Relaxed structures from a DFT study of the (11-22)[1-100] symmetric tilt grain boundary in AlB2-type TiB2

They can include metastable forms and reference structures, such as a clean host or a free molecule. Learned potentials proposed many of the starting structures, and made any amorphous part.

One form of the boundary (52 B and 26 Ti atoms), relaxed in r2SCAN:
78
Lattice="5.2391 0 0 0 4.4195 0 0 0 29.1386" pbc="T T T"
B 0.436 1.694 0.776
B 2.184 1.694 0.776
Ti 1.31 3.9 0.777
Ti 3.929 0.519 1.881
B 3.055 2.726 1.882
B 4.803 2.726 1.882
Ti 1.31 1.552 2.984
B 0.437 3.762 2.983
B 2.182 3.762 2.983
B 3.058 0.373 4.091
B 4.801 0.373 4.091
Ti 3.929 2.587 4.091
B 0.43 1.412 5.188
B 2.19 1.412 5.188
Ti 1.31 3.615 5.177
Ti 3.929 0.219 6.34
B 3.061 2.443 6.324
B 4.798 2.443 6.324
Ti 1.31 1.26 7.286
B 0.44 3.482 7.409
B 2.179 3.482 7.409
B 3.001 0.12 8.614
B 4.857 0.12 8.614
Ti 3.929 2.324 8.614
B 0.44 3.482 9.819
B 2.179 3.482 9.819
Ti 1.31 1.26 9.941
Ti 3.929 0.219 10.888
B 3.061 2.443 10.903
B 4.798 2.443 10.903
B 0.43 1.412 12.039
B 2.19 1.412 12.039
Ti 1.31 3.615 12.05
B 3.058 0.373 13.136
B 4.801 0.373 13.136
Ti 3.929 2.587 13.136
Ti 1.31 1.552 14.243
B 0.437 3.762 14.244
B 2.182 3.762 14.244
Ti 3.929 0.519 15.346
B 3.055 2.726 15.345
B 4.803 2.726 15.345
B 0.436 1.694 16.451
B 2.184 1.694 16.451
Ti 1.31 3.9 16.45
B 3.057 0.657 17.552
B 4.802 0.657 17.552
Ti 3.929 2.868 17.553
Ti 1.31 1.832 18.66
B 0.438 4.046 18.661
B 2.181 4.046 18.661
Ti 3.929 0.804 19.746
B 3.049 3.008 19.758
B 4.809 3.008 19.758
B 0.441 1.977 20.893
B 2.178 1.977 20.893
Ti 1.31 4.2 20.909
Ti 3.929 3.16 21.855
B 3.06 0.937 21.978
B 4.799 0.937 21.978
Ti 1.31 2.096 23.183
B 0.382 4.299 23.183
B 2.238 4.299 23.183
B 3.06 0.937 24.388
B 4.799 0.937 24.388
Ti 3.929 3.16 24.511
B 0.441 1.977 25.473
B 2.178 1.977 25.473
Ti 1.31 4.2 25.457
Ti 3.929 0.804 26.62
B 3.049 3.008 26.608
B 4.809 3.008 26.608
Ti 1.31 1.832 27.706
B 0.438 4.046 27.705
B 2.181 4.046 27.705
B 3.057 0.657 28.814
B 4.802 0.657 28.814
Ti 3.929 2.868 28.813

The cleaved cell (52 B and 26 Ti atoms), relaxed in r2SCAN:
78
Lattice="5.2391 0 0 0 4.4195 0 0 0 42.1386" pbc="T T F"
Ti 1.313 1.266 7.243
B 0.488 3.558 7.267
B 2.137 3.558 7.267
Ti 3.932 0.219 8.242
B 3.054 2.437 8.18
B 4.811 2.437 8.18
B 0.438 1.42 9.367
B 2.188 1.42 9.367
Ti 1.313 3.609 9.432
Ti 3.932 2.583 10.448
B 3.061 0.37 10.456
B 4.804 0.37 10.456
Ti 1.313 1.546 11.59
B 0.439 3.762 11.582
B 2.187 3.762 11.582
Ti 3.932 0.519 12.67
B 3.059 2.724 12.679
B 4.806 2.724 12.679
B 0.44 1.692 13.786
B 2.186 1.692 13.786
Ti 1.313 3.899 13.789
B 3.06 0.657 14.887
B 4.805 0.657 14.887
Ti 3.932 2.868 14.89
Ti 1.313 1.831 15.994
B 0.441 4.045 15.996
B 2.184 4.045 15.996
Ti 3.932 0.804 17.083
B 3.052 3.007 17.093
B 4.812 3.007 17.093
B 0.444 1.977 18.23
B 2.181 1.977 18.23
Ti 1.313 4.2 18.248
Ti 3.932 3.159 19.19
B 3.063 0.938 19.315
B 4.802 0.938 19.315
Ti 1.313 2.096 20.519
B 0.385 4.299 20.519
B 2.241 4.299 20.519
B 3.063 0.939 21.721
B 4.801 0.939 21.721
Ti 3.932 3.161 21.845
B 0.444 1.977 22.807
B 2.182 1.977 22.807
Ti 1.313 4.201 22.791
B 3.053 3.008 23.943
B 4.812 3.008 23.943
Ti 3.932 0.805 23.953
Ti 1.313 1.832 25.044
B 0.442 4.046 25.04
B 2.184 4.046 25.04
B 3.06 0.657 26.149
B 4.805 0.657 26.149
Ti 3.932 2.868 26.147
B 0.44 1.693 27.251
B 2.186 1.693 27.251
Ti 1.313 3.901 27.251
Ti 3.932 0.516 28.352
B 3.059 2.725 28.356
B 4.806 2.725 28.356
Ti 1.313 1.554 29.47
B 0.44 3.76 29.462
B 2.185 3.76 29.462
B 3.058 0.376 30.559
B 4.807 0.376 30.559
Ti 3.932 2.579 30.554
B 0.441 1.406 31.684
B 2.185 1.406 31.684
Ti 1.313 3.617 31.692
Ti 3.932 0.225 32.709
B 3.058 2.455 32.774
B 4.807 2.455 32.774
Ti 1.313 1.255 33.902
B 0.434 3.472 33.96
B 2.192 3.472 33.96
B 3.108 0.172 34.875
B 4.757 0.172 34.875
Ti 3.932 2.3 34.896
